Relaxed surfaces of Sr4O8Cu2BiRb (P-1)

Miller indices refer to the conventional cell with roughly a = 5.3 Å, b = 5.3 Å, c = 18.6 Å, alpha = 90.0°, beta = 89.8°, gamma = 84.5°. A slab's termination, or an adsorbate's site, needn't be the most stable one. Unless it was free, the lattice is the bulk crystal's, which may come from another functional.

A (001) slab (2 Bi, 4 Cu, 16 O, 2 Rb and 8 Sr atoms), relaxed in r2SCAN:
32
Lattice="5.3042 0 0 0.4485 5.2933 0 0 0 32.0034" pbc="T T F"
Rb 2.998 1.309 7.808
Bi 0.389 3.791 8.523
O 0.396 1.75 8.566
O 3.66 3.969 8.568
O 0.587 3.971 10.723
Sr 0.329 1.29 10.949
O 2.978 1.29 11.003
Sr 3.202 3.939 10.952
O 4.458 2.651 12.835
Cu 2.986 1.297 12.866
Cu 0.56 3.946 12.876
O 1.967 5.241 12.859
Sr 0.335 1.3 14.692
Sr 3.213 3.945 14.703
O 2.992 1.302 14.808
O 0.556 3.943 14.825
O 0.34 1.302 17.179
O 3.209 3.943 17.196
Sr 2.988 1.301 17.301
Sr 0.561 3.945 17.311
O 4.233 0.004 19.145
Cu 0.336 1.299 19.128
Cu 3.215 3.949 19.137
O 1.743 2.594 19.168
O 3.222 3.955 21.001
Sr 2.998 1.306 21.052
Sr 0.567 3.955 21.054
O 0.309 1.274 21.28
O 2.54 1.276 23.436
O 0.5 3.495 23.438
Bi 0.507 1.454 23.481
Rb 3.202 3.936 24.195

A (101) slab (6 Bi, 12 Cu, 48 O, 6 Rb and 24 Sr atoms, net moment 0.4 μB), relaxed in r2SCAN with the first 40 atoms held:
96
Lattice="5.3123 0 0 -0.4529 19.0949 0 0 0 31.1219" pbc="T T F"
Sr 1.772 15.032 12.285
O 4.425 15.157 12.316
O 1.773 17.43 12.948
O 0.528 12.92 13.046
Sr 4.426 17.555 12.979
Rb 1.998 7.825 13.063
Cu 2.222 0.218 13.462
O 4.699 8.313 13.643
Sr 4.643 10.736 13.839
O 1.984 10.774 13.849
Sr 4.884 2.07 13.975
O 2.198 2.285 14.005
Cu 1.992 12.571 14.349
O 4.414 4.391 14.583
O 3.183 19.004 14.717
Bi 2.379 4.382 14.766
Sr 4.65 14.341 14.837
O 1.998 14.442 14.868
O 4.648 16.745 15.493
Sr 1.996 16.846 15.524
Bi 4.719 7.71 15.595
O 3.463 12.183 15.644
O 2.685 7.701 15.777
Cu 4.654 18.615 16.012
O 4.9 9.806 16.355
Sr 2.214 10.022 16.386
O 5.114 1.318 16.512
Sr 2.455 1.356 16.522
O 2.4 3.778 16.718
Cu 4.876 11.874 16.899
Rb 5.101 4.267 17.298
O 0.805 18.267 17.315
Sr 2.22 13.632 17.382
O 4.873 13.756 17.413
O 2.221 16.03 18.045
O 0.976 11.52 18.143
Sr 4.874 16.154 18.076
Rb 2.445 6.424 18.159
Cu 2.217 17.912 18.558
O 5.146 6.913 18.74
Rb 1.674 9.687 7.642
O 1.746 4.155 8.237
O 4.354 9.854 8.404
O 0.043 14.308 8.375
Cu 2.302 2.511 8.722
Sr 4.234 12.265 8.742
O 1.513 12.222 8.904
Sr 4.792 3.755 9.063
O 4.155 5.971 9.344
Bi 2.108 6.063 9.283
Cu 1.512 14.003 9.359
O 2.975 1.201 9.728
Sr 4.204 15.805 9.78
O 1.559 15.806 9.937
Bi 4.331 9.141 10.302
Sr 1.542 18.21 10.436
O 2.283 9.072 10.482
O 2.975 13.599 10.552
O 4.173 18.144 10.553
Cu 4.625 0.92 10.882
O 1.875 5.203 11.137
O 4.454 11.223 11.235
O 4.703 2.777 11.332
Sr 1.787 11.392 11.274
Sr 2.032 2.775 11.546
Cu 4.432 13.279 11.793
Rb 4.654 5.728 12.103
O 0.799 0.615 12.249
O 2.414 9.342 18.88
Sr -0.215 9.367 18.876
Sr -0.004 0.717 19.061
O 2.64 0.914 19.139
Cu 2.426 11.178 19.381
O 3.664 17.601 19.82
O 4.845 3.019 19.875
Sr -0.193 12.931 19.897
O 2.459 13.04 19.899
Bi 2.798 2.97 20.044
O -0.19 15.382 20.531
O 3.837 10.807 20.603
Bi -0.135 6.403 20.743
Sr 2.509 15.439 20.659
O 3.158 6.417 20.968
Cu -0.214 17.246 21.031
Sr 2.658 8.699 21.235
O 0.13 8.561 21.357
O -0.21 19.029 21.452
Sr 2.358 18.947 21.62
O 2.744 2.248 21.949
Cu 0.123 10.423 21.901
O 1.144 16.886 22.184
O 0.276 12.21 22.387
Sr 2.775 12.258 22.37
Rb 0.101 2.519 22.645
O 3.012 14.455 22.844
Sr 0.119 14.764 22.981

A (10-1) slab (6 Bi, 12 Cu, 48 O, 6 Rb and 24 Sr atoms), relaxed in r2SCAN with the first 50 atoms held:
96
Lattice="5.3123 0 0 0.4427 19.2191 0 0 0 32.1575" pbc="T T F"
Sr 1.777 0.262 12.295
O 4.43 0.384 12.256
O 3.188 4.919 12.251
Cu 4.876 17.735 12.819
Sr 2.008 7.102 13.013
O 4.666 7.065 13.025
Sr 2.214 15.893 13.366
O 4.9 15.694 13.454
Cu 4.659 5.276 13.555
Bi 4.719 13.513 13.921
O 4.653 3.415 14.107
Sr 2.001 3.517 14.08
O 2.685 13.602 14.081
O 0.976 18.094 14.061
Sr 4.655 1.029 14.825
O 2.003 1.131 14.798
O 0.81 5.671 14.844
O 4.414 10.163 14.824
Bi 2.379 10.252 14.984
Cu 2.44 18.489 15.35
Sr 4.884 7.872 15.539
O 2.198 8.071 15.451
O 2.432 16.7 15.88
Sr 5.091 16.663 15.891
Cu 2.222 6.03 16.086
O 2.226 4.162 16.649
Sr 4.879 4.284 16.609
O 3.911 18.846 16.654
Rb 2.445 13.783 16.777
O 2.4 10.775 16.958
O 5.146 14.505 17.01
Rb 5.101 11.497 17.191
O 4.878 1.899 17.319
O 3.635 6.434 17.314
Sr 2.225 1.777 17.359
Cu 4.881 0.031 17.882
Sr 2.455 8.618 18.077
O 5.114 8.581 18.088
Sr 2.662 17.408 18.429
O 5.348 17.209 18.518
Cu 5.107 6.791 18.618
Bi 5.167 15.029 18.985
O 0.981 0.39 19.124
Sr 2.448 5.032 19.143
O 3.132 15.118 19.144
O 5.101 4.93 19.17
Sr 5.103 2.544 19.889
O 2.451 2.646 19.861
O 1.258 7.186 19.907
O 4.862 11.678 19.887
O 3.794 5.333 8.082
Sr 1.437 5.582 8.094
Cu 3.943 3.606 8.567
Sr 1.451 1.922 9.156
O 4.017 1.852 9.175
O 4.11 8.552 9.697
O 0.509 4.16 9.773
Bi 2.092 8.751 9.798
O 1.791 18.845 9.811
Sr 4.565 18.787 9.88
O 1.733 6.651 10.284
Cu 1.795 17.032 10.284
Sr 4.421 6.313 10.464
O 1.724 15.287 10.805
Sr 4.605 15.182 10.91
Cu 1.839 4.455 11.026
Rb 2.034 12.447 11.396
O 1.769 2.589 11.615
Sr 4.432 2.782 11.574
O 3.537 17.312 11.612
O 2.022 9.298 11.763
O 4.703 13.016 11.924
Rb 4.712 9.993 12.08
Bi 2.814 11.718 20.189
Cu 2.443 0.802 20.389
O 2.638 9.436 20.437
Sr 5.328 9.35 20.496
O 2.896 18.238 20.921
Sr 5.533 18.132 21
Cu 2.722 7.57 21.077
O 2.71 5.747 21.549
O 3.924 1.195 21.669
Sr 5.32 5.806 21.678
O 4.237 7.869 21.987
O 2.778 12.461 22.048
Rb 2.915 15.368 22.02
O 5.324 3.369 22.248
Sr 2.665 3.38 22.385
O 5.63 16.094 22.454
Rb 5.44 12.917 22.7
Cu 0.037 1.606 22.875
O 0.438 18.938 23.384
Sr 3.041 19.054 23.398
O 1.538 1.916 23.811
Bi 5.553 16.932 24.33
O 3.539 16.959 24.413

A (2-10) slab (10 Bi, 20 Cu, 80 O, 10 Rb and 40 Sr atoms), relaxed in r2SCAN with the first 64 atoms held:
160
Lattice="12.2691 0 0 0.0923 18.4133 0 0 0 28.5954" pbc="T T F"
O 7.219 15.324 12.059
Cu 2.826 3.217 12.546
O 2.835 5.083 12.527
Sr 8.963 5.135 12.527
Rb 2.813 8.134 12.478
O 2.818 1.276 12.566
Sr 8.957 1.391 12.568
Bi 8.843 11.004 12.593
Sr 2.906 13.457 12.636
Cu 9.051 15.365 12.616
Sr 2.915 17.198 12.597
O 9.046 17.316 12.593
O 8.526 7.536 12.677
O 9.083 13.228 12.651
O 3.151 11.074 13.047
O 4.728 3.232 13.132
O 10.882 15.359 13.175
O 0.19 7.518 13.26
O 7.084 11.056 13.63
O 6.564 1.276 13.715
Sr 0.426 1.394 13.71
Cu 6.559 3.227 13.691
Sr 0.435 5.135 13.672
O 6.527 5.364 13.656
Bi 6.767 7.587 13.714
Sr 6.653 17.201 13.739
O 0.523 17.316 13.741
Rb 0.528 10.458 13.829
O 0.506 13.509 13.78
Sr 6.647 13.457 13.781
Cu 0.515 15.375 13.761
O 8.391 3.267 14.248
O 2.425 15.35 14.347
Cu 10.301 3.243 14.834
O 10.31 5.108 14.815
Sr 4.169 5.161 14.815
Rb 10.288 8.159 14.766
O 10.293 1.302 14.855
Sr 4.163 1.417 14.856
Bi 4.049 11.03 14.881
O 4.289 13.254 14.939
Sr 10.381 13.483 14.924
Cu 4.257 15.391 14.904
Sr 10.39 17.223 14.885
O 4.252 17.342 14.881
O 3.732 7.562 14.965
O 10.626 11.099 15.335
O 12.203 3.258 15.421
O 7.665 7.543 15.548
O 6.088 15.385 15.463
O 1.733 5.389 15.945
O 2.29 11.081 15.918
O 1.77 1.301 16.003
Sr 7.901 1.42 15.999
Cu 1.765 3.252 15.979
Sr 7.91 5.16 15.96
Bi 1.973 7.613 16.002
Cu 7.99 15.4 16.049
Sr 1.859 17.226 16.028
O 7.998 17.341 16.029
Rb 8.003 10.483 16.117
Sr 1.853 13.482 16.069
O 7.981 13.535 16.068
O 3.597 3.293 16.536
O 6.022 7.332 7.991
O 0.375 11.551 8.192
Sr 12.079 13.778 8.22
Sr 6.086 5.004 8.253
O 2.042 3.11 8.919
Rb 10.171 10.614 8.923
Bi 4.29 7.706 9.025
Cu 3.804 2.781 9.156
O 3.942 5.658 9.24
O 9.883 13.735 9.221
Cu 9.989 15.566 9.328
O 3.789 0.912 9.44
Sr 9.825 1.361 9.361
Sr 3.827 17.093 9.366
O 9.854 17.387 9.414
O 5.556 3.191 9.766
Bi 1.371 11.216 9.934
Rb 7.83 7.873 10.008
O 12.015 15.335 9.98
Sr 1.676 5.088 10.222
Cu 7.527 3.191 10.325
O 7.414 5.051 10.297
O 1.063 7.456 10.299
O 1.428 13.379 10.336
O 7.652 1.239 10.417
Sr 1.496 1.341 10.362
Sr 7.745 13.395 10.448
Cu 1.57 15.304 10.392
O 1.641 17.186 10.41
Sr 7.712 17.277 10.494
O 8.066 11.054 10.688
O 9.446 3.201 10.923
O 5.158 7.758 10.909
O 3.394 15.308 10.989
O 11.952 11.057 11.062
O 11.329 1.291 11.287
Rb 5.313 10.612 11.32
O 5.313 17.201 11.343
Sr 5.232 1.375 11.39
Cu 11.332 3.279 11.383
Sr 5.163 5.211 11.433
Bi 11.617 7.453 11.363
Sr 11.474 17.203 11.428
O 11.402 5.284 11.496
Cu 5.315 15.269 11.457
O 5.4 13.44 11.578
Sr 11.45 13.439 11.599
O 0.905 3.21 12.027
O 9.91 15.407 16.568
O 5.416 5.177 17.018
Sr 11.635 5.178 16.997
Cu 5.5 3.348 17.138
O 11.684 13.334 17.099
Sr 11.611 1.415 17.168
Bi 11.468 11.164 17.232
Sr 5.653 13.406 17.162
Cu 11.753 15.338 17.212
Sr 5.584 17.242 17.205
O 5.503 1.416 17.252
Rb 5.502 8.006 17.274
O 11.756 17.326 17.308
O 11.131 7.56 17.535
O 7.421 3.309 17.606
O 5.659 10.859 17.687
O 1.372 15.416 17.672
O 2.75 7.563 17.907
Sr 3.105 1.34 18.101
Sr 3.072 5.222 18.148
O 9.175 1.432 18.186
Cu 9.245 3.314 18.204
Sr 9.32 17.276 18.234
O 3.164 17.378 18.178
O 9.387 5.238 18.257
O 9.753 11.162 18.297
O 3.402 13.565 18.298
Cu 3.289 15.426 18.27
Sr 9.14 13.53 18.373
O 11.067 3.282 18.615
Rb 2.985 10.746 18.588
Bi 9.445 7.399 18.664
O 5.259 15.426 18.829
O 0.962 1.23 19.181
Sr 6.988 1.524 19.23
Sr 0.991 17.256 19.234
O 7.027 17.705 19.155
Cu 0.832 3.051 19.268
O 0.935 4.882 19.374
O 6.874 12.96 19.356
Cu 7.012 15.835 19.439
Bi 6.526 10.912 19.571
Rb 0.645 8.003 19.673
O 8.774 15.508 19.677
Sr 4.73 13.614 20.343
Sr 11.01 4.835 20.377
O 10.443 7.062 20.404
O 4.794 11.286 20.605

A (010) slab (8 Bi, 16 Cu, 64 O, 8 Rb and 32 Sr atoms), relaxed in r2SCAN with the first 60 atoms held:
128
Lattice="10.6084 0 0 -0.2238 18.4122 0 0 0 26.5435" pbc="T T F"
O 0.049 10.965 11.496
O 5.353 10.965 11.496
Bi 0.17 7.496 11.796
Bi 5.474 7.496 11.796
O 0.333 1.185 11.945
O 5.637 1.185 11.945
Sr 2.989 1.304 11.946
Sr 8.293 1.304 11.946
Cu 0.337 3.136 11.946
Cu 5.641 3.136 11.946
Sr 2.982 5.044 11.935
Sr 8.286 5.044 11.935
O 3.438 7.432 11.949
O 8.742 7.432 11.949
Sr 0.113 17.109 11.949
Sr 5.417 17.109 11.949
O 2.761 17.224 11.947
O 8.065 17.224 11.947
O 0.362 5.274 11.965
O 5.667 5.274 11.965
Rb 2.748 10.366 11.957
Rb 8.052 10.366 11.957
Sr 0.116 13.365 11.959
O 2.772 13.417 11.965
Sr 5.421 13.365 11.959
O 8.076 13.417 11.965
Cu 2.766 15.283 11.955
Cu 8.07 15.283 11.955
O 1.744 3.15 13.243
O 7.048 3.15 13.243
O 4.233 15.276 13.3
O 9.537 15.276 13.3
O 3.217 1.202 14.596
O 8.521 1.202 14.596
Sr 0.56 1.317 14.594
Sr 5.865 1.317 14.594
Cu 3.211 3.143 14.588
Cu 8.516 3.143 14.588
O 3.205 5.009 14.579
O 8.51 5.009 14.579
Sr 0.557 5.061 14.584
Sr 5.861 5.061 14.584
Rb 3.23 8.06 14.586
Rb 8.534 8.06 14.586
O 2.54 10.994 14.595
O 7.844 10.994 14.595
O 0.311 13.152 14.578
O 5.615 13.152 14.578
Sr 2.996 13.382 14.609
Sr 8.3 13.382 14.609
Cu 0.337 15.29 14.598
Cu 5.641 15.29 14.598
Sr 2.988 17.122 14.598
Sr 8.293 17.122 14.598
O 0.34 17.241 14.599
O 5.645 17.241 14.599
Bi 0.503 10.93 14.747
Bi 5.807 10.93 14.747
O 0.624 7.461 15.048
O 5.929 7.461 15.048
O 1.198 3.09 8.387
O 3.591 15.273 8.392
Rb 2.805 8.03 9.005
Rb 8.134 7.995 9.006
O 7.457 10.945 9.249
O 2.086 10.994 9.203
Sr 0.111 1.26 9.33
O 7.811 4.858 9.329
Sr 0.152 5.001 9.303
Cu 5.152 15.365 9.321
Sr 2.53 17.105 9.307
O 10.311 17.057 9.348
Sr 5.392 1.236 9.407
O 7.952 1.194 9.394
Cu 2.718 3.111 9.369
Cu 7.996 3.065 9.396
O 2.729 4.961 9.424
Sr 5.377 5.109 9.374
Bi 5.405 10.935 9.429
Bi 0.07 11.018 9.424
O 5.253 13.07 9.445
O 10.398 13.273 9.391
Sr 2.651 13.387 9.384
Cu -0.146 15.203 9.383
Sr 7.809 17.196 9.412
O 2.762 1.206 9.463
Sr 7.841 13.286 9.498
O 5.204 17.315 9.471
O 5.502 7.448 9.744
O 0.205 7.453 9.749
O 6.671 15.266 10.517
O 4.251 3.168 10.554
O 9.558 3.17 10.713
O 1.353 15.265 10.742
O 9.928 3.161 15.801
O 1.724 15.256 15.83
O 4.611 3.16 16.027
O 7.031 15.258 15.99
O 0.468 10.973 16.794
O 5.78 10.978 16.8
Sr 3.441 5.14 17.045
O 6.077 1.111 17.073
Sr 3.473 1.23 17.132
O 6.028 5.357 17.099
Bi 0.603 7.408 17.119
Bi 5.877 7.491 17.115
O 8.552 13.465 17.119
Cu 3.286 15.361 17.148
O 3.33 17.231 17.15
Sr 5.89 17.19 17.137
O 8.52 17.22 17.081
Sr 8.751 1.321 17.236
O 0.97 1.369 17.196
Cu 6.13 3.06 17.223
Cu 0.819 3.223 17.16
Sr 8.63 5.039 17.159
O 0.884 5.153 17.152
Sr 5.904 13.317 17.169
Sr 0.522 13.426 17.24
O 3.47 13.567 17.215
Cu 8.563 15.315 17.174
Sr 0.562 17.166 17.214
O 9.196 7.433 17.34
O 3.825 7.482 17.294
Rb 3.148 10.432 17.537
Rb 8.477 10.396 17.538
O 7.691 3.153 18.152
O 10.084 15.336 18.156
